Relaxed structures: I-42d AgInSe2(110) on Pm-3m BaSnO3(110)

1 cell of AgInSe2(110) on 2 of BaSnO3(110), with [1-11] along [1-11]; the film is strained by −1.0% and −4.9% in the plane and +2.9% along its normal. The learned potential PET-MAD placed the film on the substrate, for up to three pairs of terminations. DFT then relaxed up to 6 Å on each side of the interface, with the rest of the substrate held and the rest of the film rigid, and the same atoms of each slab alone.

The interface (11 Ag, 14 Ba, 11 In, 42 O, 22 Se and 14 Sn atoms), relaxed in r2SCAN+rVV10:
114
Lattice="4.1233 5.8312 0 -4.1233 5.8312 0 0 0 57.6" pbc="T T F"
O -2.061 4.471 6.861
O 2.063 4.471 6.861
Ba 0.001 5.684 7.869
Ba 0.001 11.515 7.869
O 0.001 2.621 8.013
O 0.001 8.452 8.013
Sn -2.06 2.974 8.11
Sn 2.063 2.974 8.11
O -2.061 7.136 9.309
O 2.062 7.136 9.309
O -2.065 4.23 9.681
O 2.058 4.23 9.681
O -0.001 0.017 10.94
Sn -2.062 5.826 10.944
O -0.001 5.848 10.94
Sn 2.061 5.826 10.944
Ba -0.003 2.889 10.991
Ba -0.002 8.72 10.991
O -2.062 4.373 12.413
O 2.062 4.373 12.413
O -2.062 7.289 12.413
O 2.062 7.289 12.413
Ba 0 0 13.871
Sn -2.062 2.916 13.871
O 0 2.916 13.871
Sn 2.062 2.916 13.871
Ba 0 5.831 13.871
O 0 8.747 13.871
O -2.062 4.373 15.329
O 2.062 4.373 15.329
O -2.062 7.289 15.329
O 2.062 7.289 15.329
O 0 0 16.787
Ba 0 2.916 16.787
Sn -2.062 5.831 16.787
O 0 5.831 16.787
Sn 2.062 5.831 16.787
Ba 0 8.747 16.787
O -2.062 4.373 18.244
O 2.062 4.373 18.244
O -2.062 7.289 18.244
O 2.062 7.289 18.244
Ba 0 0 19.702
Sn -2.062 2.916 19.702
O 0 2.916 19.702
Sn 2.062 2.916 19.702
Ba 0 5.831 19.702
O 0 8.747 19.702
O -2.062 4.373 21.16
O 2.062 4.373 21.16
O -2.062 7.289 21.16
O 2.062 7.289 21.16
Ba -0.006 2.917 22.599
O -4.12 5.831 22.595
Sn -2.062 5.823 22.62
Sn 2.061 5.834 22.614
O -0.003 5.851 22.648
Ba 0.012 8.732 22.604
O -2.065 4.32 24.01
O 2.075 4.344 24.001
O 2.13 7.242 24.122
O -2.123 7.21 24.169
O -0.009 8.44 25.412
Ba -0.012 0.072 25.512
O 0.024 2.945 25.522
Sn 2.084 2.956 25.466
Sn 2.051 8.751 25.516
Ba -0.062 5.701 25.688
O -2.445 4.397 26.821
O 2.485 4.309 26.859
Se 1.862 7.231 27.806
In 0.041 9.23 27.915
Se -1.951 7.34 28.052
Ag -0.162 2.584 28.687
In -1.866 5.849 30.158
Ag 2.46 6.334 30.211
Se 0.366 4.567 30.254
Se 0.136 10.268 30.285
Se -1.885 7.301 32.342
In 0.298 3.163 32.437
Se 2.303 7.515 32.523
Ag 0.098 8.932 32.554
Se 0.324 4.535 34.637
Ag -1.739 6.14 34.679
In 2.391 6.067 34.673
Se 0.331 10.359 34.703
Ag 0.326 3.218 36.896
Se 2.392 7.444 36.868
Se -1.733 7.451 36.939
In 0.332 8.987 36.902
In -1.733 6.067 39.129
Ag 2.385 6.14 39.136
Se 0.324 10.366 39.094
Se 0.331 4.528 39.16
Se -1.731 7.444 41.325
In 0.332 3.156 41.358
Se 2.39 7.451 41.395
Ag 0.326 9.049 41.353
Se 0.324 4.535 43.551
Ag -1.739 6.14 43.593
In 2.391 6.067 43.586
Se 0.331 10.359 43.617
Ag 0.305 3.182 45.768
Se 2.36 7.411 45.834
In 0.3 8.972 45.789
Se -1.732 7.405 45.857
Se 0.24 10.516 47.867
Se 0.515 4.527 48.012
In -1.63 5.947 48.018
Ag 2.378 6.49 48.351
Ag 0.5 8.596 49.521
In 0.212 2.575 49.65
Se -1.7 7.266 50.231
Se 2.367 7.408 50.786

The strained slab of I-42d AgInSe2(110) alone (11 Ag, 11 In and 22 Se atoms), relaxed in r2SCAN+rVV10:
44
Lattice="4.1233 5.8312 0 -4.1233 5.8312 0 0 0 38.4" pbc="T T F"
Se 2.455 7.438 7.518
Se -1.712 7.259 8.104
In 0.49 8.421 8.671
Ag 0.21 2.719 8.819
Ag 2.454 6.464 9.923
In -1.767 5.944 10.32
Se 0.198 10.36 10.329
Se 0.476 4.654 10.455
In 0.424 3.122 12.546
Se -1.66 7.393 12.485
Se 2.502 7.369 12.482
Ag 0.445 8.982 12.557
Se 0.379 4.519 14.713
In 2.446 6.051 14.748
Ag -1.683 6.123 14.755
Se 0.386 10.343 14.779
Se 2.448 7.428 16.944
Ag 0.381 3.202 16.971
Se -1.678 7.434 17.014
In 0.388 8.971 16.977
Se 0.386 4.512 19.236
In -1.677 6.051 19.205
Ag 2.44 6.123 19.211
Se 0.379 10.35 19.169
In 0.388 3.139 21.434
Se -1.675 7.428 21.4
Ag 0.381 9.033 21.428
Se 2.445 7.434 21.471
Se 0.379 4.519 23.626
Ag -1.683 6.123 23.668
In 2.446 6.051 23.662
Se 0.386 10.343 23.692
Ag 0.361 3.166 25.844
Se -1.677 7.389 25.933
Se 2.415 7.395 25.91
In 0.355 8.956 25.864
Se 0.296 10.5 27.942
Se 0.57 4.51 28.087
In -1.574 5.93 28.093
Ag 2.434 6.474 28.427
Ag 0.556 8.579 29.597
In 0.267 2.559 29.725
Se -1.645 7.25 30.306
Se 2.422 7.392 30.862
